Relaxed structures: Fm-3m Ca(100) on Cmcm TiSi2(010)

4 cells of Ca(100) on 5 of TiSi2(010), with [01-1] along [201]; the film is strained by +1.4% and +0.3% in the plane and −1.3% along its normal. The learned potential PET-MAD placed the film on the substrate, for up to three pairs of terminations. DFT then relaxed up to 6 Å on each side of the interface, with the rest of the substrate held and the rest of the film rigid, and the same atoms of each slab alone.

The interface (Ca20Si40Ti20), relaxed in r2SCAN+rVV10:
80
Lattice="-7.0448 3.5634 0 -3.5224 -7.1268 0 0 0 38.4" pbc="T T F"
Ti -3.526 -6.236 6.699
Ti -7.048 -2.673 6.699
Ti -3.526 -2.673 6.699
Ti -7.048 0.891 6.699
Ti -3.526 0.891 6.699
Si -5.287 -4.454 6.881
Si -8.809 -0.89 6.881
Si -5.287 -0.89 6.881
Si -1.764 -0.89 6.881
Si -5.287 2.673 6.881
Si -8.807 -2.674 8.61
Si -5.284 -2.674 8.61
Si -1.762 -2.674 8.61
Si -5.284 0.889 8.61
Si -1.762 0.889 8.61
Ti -7.044 -4.457 9.278
Ti -3.522 -4.457 9.278
Ti -7.044 -0.893 9.278
Ti -3.522 -0.893 9.278
Ti -7.044 2.67 9.278
Si -3.522 -6.236 11.231
Si -5.284 -4.454 11.239
Si -7.045 -2.673 11.231
Si -3.522 -2.673 11.231
Si -8.806 -0.891 11.239
Si -5.284 -0.891 11.239
Si -1.761 -0.891 11.239
Si -7.045 0.891 11.231
Si -3.522 0.891 11.231
Si -5.284 2.673 11.239
Ti -8.806 -2.673 13.218
Ti -5.284 -2.673 13.218
Ti -1.761 -2.673 13.218
Ti -5.284 0.891 13.218
Ti -1.761 0.891 13.218
Si -7.045 -4.454 13.829
Si -3.523 -4.447 13.812
Si -7.044 -0.891 13.827
Si -3.522 -0.891 13.827
Si -7.044 2.665 13.812
Si -3.522 -6.236 15.38
Si -7.05 -2.668 15.428
Si -3.525 -2.674 15.426
Si -7.041 0.892 15.426
Si -3.516 0.887 15.428
Ti -8.807 -0.881 15.949
Ti -1.759 -0.9 15.948
Ti -5.284 -4.447 15.952
Ti -5.283 -0.891 15.971
Ti -5.281 2.666 15.953
Si -5.261 -6.235 17.923
Si -8.826 -2.674 17.926
Si -3.517 -4.477 17.977
Si -5.316 -2.67 18.007
Si -1.759 -2.672 18.034
Si -7.039 -0.858 18.039
Si -3.526 -0.924 18.039
Si -5.248 0.887 18.005
Si -7.048 2.696 17.977
Si -7.044 -4.454 18.071
Ca -3.681 -3.041 20.487
Ca -7.486 -2.527 20.486
Ca -3.066 0.745 20.486
Ca -6.875 1.26 20.485
Ca -3.506 -6.241 23.477
Ca -5.265 -0.887 23.602
Ca -7.023 -4.451 23.781
Ca -1.747 -2.677 23.79
Ca -4.384 -3.564 26.502
Ca -7.907 -1.782 26.502
Ca -2.623 0 26.502
Ca -6.146 1.781 26.502
Ca -3.504 -6.238 29.224
Ca -7.027 -4.456 29.224
Ca -1.743 -2.675 29.224
Ca -5.265 -0.893 29.224
Ca -4.381 -3.566 31.87
Ca -7.903 -1.785 31.87
Ca -2.62 -0.003 31.87
Ca -6.142 1.779 31.87

The strained slab of Fm-3m Ca(100) alone (Ca20), relaxed in r2SCAN+rVV10:
20
Lattice="-7.0448 3.5634 0 -3.5224 -7.1268 0 0 0 24" pbc="T T F"
Ca -4.371 -3.568 6.633
Ca -7.893 -1.787 6.633
Ca -2.61 -0.005 6.633
Ca -6.132 1.777 6.633
Ca -3.494 -6.24 9.279
Ca -7.017 -4.459 9.279
Ca -1.733 -2.677 9.279
Ca -5.255 -0.895 9.279
Ca -4.375 -3.566 11.999
Ca -7.897 -1.784 11.999
Ca -2.614 -0.003 11.999
Ca -6.136 1.779 11.999
Ca -3.495 -6.24 14.721
Ca -7.017 -4.458 14.721
Ca -1.733 -2.677 14.721
Ca -5.256 -0.895 14.721
Ca -4.371 -3.568 17.367
Ca -7.894 -1.787 17.367
Ca -2.61 -0.005 17.367
Ca -6.132 1.777 17.367

The interface (Ca20Si40Ti20), relaxed in r2SCAN+rVV10:
80
Lattice="-7.0448 3.5634 0 -3.5224 -7.1268 0 0 0 38.4" pbc="T T F"
Si -8.805 -2.675 6.552
Si -5.283 -2.675 6.552
Si -1.76 -2.675 6.552
Si -5.283 0.889 6.552
Si -1.76 0.889 6.552
Ti -7.045 -4.455 7.142
Ti -3.522 -4.455 7.142
Ti -7.045 -0.892 7.142
Ti -3.522 -0.892 7.142
Ti -7.045 2.671 7.142
Si -3.52 -6.234 9.095
Si -8.805 -4.452 9.117
Si -5.282 -4.452 9.117
Si -7.043 -2.67 9.095
Si -3.52 -2.67 9.095
Si -8.805 -0.889 9.117
Si -5.282 -0.889 9.117
Si -1.76 -0.889 9.117
Si -7.043 0.893 9.095
Si -3.52 0.893 9.095
Ti -8.806 -2.672 11.112
Ti -5.284 -2.672 11.112
Ti -1.761 -2.672 11.112
Ti -5.284 0.891 11.112
Ti -1.761 0.891 11.112
Si -7.045 -4.454 11.684
Si -3.522 -4.454 11.684
Si -7.045 -0.891 11.684
Si -3.522 -0.891 11.684
Si -7.045 2.673 11.684
Si -3.522 -6.236 13.26
Si -7.045 -2.673 13.26
Si -3.522 -2.673 13.26
Si -7.045 0.891 13.26
Si -3.522 0.891 13.26
Ti -8.801 -4.449 13.825
Ti -5.287 -4.45 13.826
Ti -8.803 -0.896 13.826
Ti -5.288 -0.895 13.826
Ti -1.761 -0.891 13.792
Si -3.522 -4.456 15.84
Si -1.765 -2.665 15.805
Si -3.514 -0.887 15.823
Si -5.284 0.891 15.824
Si -1.755 0.883 15.807
Si -7.053 2.669 15.824
Si -7.043 -4.452 15.865
Si -8.806 -2.675 15.852
Si -5.284 -2.671 15.851
Si -7.048 -0.894 15.865
Ti -3.55 -6.26 17.747
Ti -3.493 -2.651 17.747
Ti -7.063 0.915 17.747
Ti -3.503 0.867 17.748
Ti -7.047 -2.677 17.891
Si -5.295 -0.839 18.419
Si -5.218 -4.443 18.461
Si -8.869 -0.904 18.473
Si -5.277 2.612 18.48
Si -1.77 -0.88 19.198
Ca -9.945 -2.974 20.744
Ca -4.157 -2.321 20.737
Ca -7.375 0.302 20.741
Ca -3.198 1.537 20.747
Ca -7.053 -2.64 23.584
Ca -1.774 -0.864 23.562
Ca -3.534 -4.427 23.798
Ca -5.294 0.923 23.81
Ca -6.175 -5.315 26.446
Ca -9.698 -3.533 26.446
Ca -4.414 -1.751 26.446
Ca -7.936 0.03 26.446
Ca -3.534 -4.426 29.168
Ca -7.056 -2.644 29.168
Ca -1.773 -0.862 29.168
Ca -5.295 0.919 29.168
Ca -6.172 -5.317 31.813
Ca -9.694 -3.536 31.813
Ca -4.41 -1.754 31.813
Ca -7.933 0.028 31.813

The interface (Ca20Si40Ti20), relaxed in r2SCAN+rVV10:
80
Lattice="-7.0448 3.5634 0 -3.5224 -7.1268 0 0 0 38.4" pbc="T T F"
Si -3.527 -6.234 6.745
Si -7.049 -2.671 6.745
Si -3.527 -2.671 6.745
Si -7.049 0.892 6.745
Si -3.527 0.892 6.745
Si -8.808 -4.448 6.761
Si -5.286 -4.448 6.761
Si -8.808 -0.885 6.761
Si -5.286 -0.885 6.761
Si -1.763 -0.885 6.761
Ti -8.809 -2.671 8.775
Ti -5.286 -2.671 8.775
Ti -1.764 -2.672 8.775
Ti -5.286 0.892 8.775
Ti -1.764 0.892 8.775
Si -7.048 -4.452 9.262
Si -3.525 -4.452 9.262
Si -7.048 -0.889 9.262
Si -3.525 -0.889 9.262
Si -7.048 2.674 9.262
Si -3.523 -6.236 10.879
Si -7.045 -2.673 10.879
Si -3.523 -2.673 10.879
Si -7.045 0.89 10.879
Si -3.523 0.89 10.879
Ti -5.284 -4.454 11.499
Ti -8.806 -0.891 11.499
Ti -5.284 -0.891 11.499
Ti -1.761 -0.891 11.499
Ti -5.284 2.673 11.499
Si -7.047 -4.454 13.499
Si -3.522 -4.455 13.499
Si -8.807 -2.673 13.497
Si -5.282 -2.672 13.476
Si -1.763 -2.679 13.492
Si -7.046 -0.889 13.503
Si -3.523 -0.891 13.5
Si -5.284 0.897 13.492
Si -1.765 0.889 13.476
Si -7.045 2.67 13.503
Ti -3.571 -6.242 15.433
Ti -7 -2.668 15.433
Ti -3.519 -2.691 15.468
Ti -7.047 0.89 15.478
Ti -3.529 0.907 15.468
Si -5.286 -4.455 16.133
Si -5.267 -0.903 16.137
Si -1.782 -0.881 16.138
Si -8.807 -4.351 16.219
Si -8.808 -0.996 16.219
Si -5.269 -2.684 17.738
Si -1.759 -2.672 17.708
Si -5.29 0.888 17.706
Si -1.781 0.9 17.738
Ti -3.462 -4.545 18.14
Ti -7.11 -4.366 18.14
Ti -7.124 -0.957 18.133
Ti -6.97 2.736 18.132
Ti -3.525 -0.892 18.198
Si -8.809 -2.674 19.372
Ca -4.774 -6.471 20.642
Ca -2 -3.173 20.628
Ca -5.802 -2.443 20.643
Ca -5.053 1.385 20.628
Ca -8.812 -2.678 23.166
Ca -3.527 -0.897 23.486
Ca -5.291 -4.46 23.691
Ca -7.049 0.884 23.688
Ca -2.647 -3.57 26.26
Ca -6.17 -1.788 26.26
Ca -0.886 -0.007 26.26
Ca -4.409 1.775 26.26
Ca -5.289 -4.463 28.982
Ca -8.812 -2.681 28.982
Ca -3.528 -0.899 28.982
Ca -7.051 0.882 28.982
Ca -2.644 -3.573 31.627
Ca -6.166 -1.791 31.627
Ca -0.882 -0.009 31.627
Ca -4.405 1.772 31.627
